Relaxed crystal structures

La2O3 (Ia-3), relaxed in r2SCAN+rVV10:
{"group": "Ia-3", "cell": {"a": 11.345}, "sites": [["La", "8a", 0, 0, 0], ["La", "24d", 0.2785, 0, 0.25], ["O", "48e", 0.1019, 0.1396, 0.6284]]}

La4Ti3O12 (R-3), relaxed in r2SCAN+rVV10:
{"group": "R-3", "cell": {"a": 5.546, "c": 26.099}, "sites": [["La", "6c", 0, 0, 0.1339], ["La", "6c", 0, 0, 0.2877], ["Ti", "3a", 0, 0, 0], ["Ti", "6c", 0, 0, 0.4247], ["O", "18f", -0.0006, 0.4425, 0.292], ["O", "18f", 0.0068, 0.5686, 0.8776]]}

La2O2Te (I4/mmm), relaxed in r2SCAN+rVV10:
{"group": "I4/mmm", "cell": {"a": 4.116, "c": 13.059}, "sites": [["La", "4e", 0, 0, 0.3416], ["O", "4d", 0, 0.5, 0.25], ["Te", "2a", 0, 0, 0]]}

La2O2S (P-3m1), relaxed in r2SCAN+rVV10:
{"group": "P-3m1", "cell": {"a": 4.045, "c": 6.938}, "sites": [["La", "2d", "1/3", "2/3", 0.2802], ["O", "2d", "1/3", "2/3", 0.6281], ["S", "1a", 0, 0, 0]]}

La2O2(SO4) (C2/c), relaxed in r2SCAN+rVV10:
{"group": "C2/c", "cell": {"a": 14.352, "b": 4.27, "c": 8.349, "beta": 107.02}, "sites": [["La", "8f", 0.167, 0.0063, 0.0836], ["S", "4e", 0, 0.4434, 0.25], ["O", "8f", 0.0011, 0.2392, 0.3948], ["O", "8f", 0.0891, 0.3635, 0.793], ["O", "8f", 0.2471, 0.4867, 0.6235]]}

La6MoO12 (R-3), relaxed in r2SCAN+rVV10:
{"group": "R-3", "cell": {"a": 10.261, "c": 9.904}, "sites": [["La", "18f", 0.0484, 0.2568, 0.6488], ["Mo", "3a", 0, 0, 0], ["O", "18f", 0.0379, 0.2276, 0.4045], ["O", "18f", 0.0411, 0.176, 0.8937]]}

La2O2Te (P-3m1), relaxed in r2SCAN+rVV10:
{"group": "P-3m1", "cell": {"a": 4.137, "c": 7.55}, "sites": [["La", "2d", "1/3", "2/3", 0.3017], ["O", "2d", "1/3", "2/3", 0.6171], ["Te", "1a", 0, 0, 0]]}
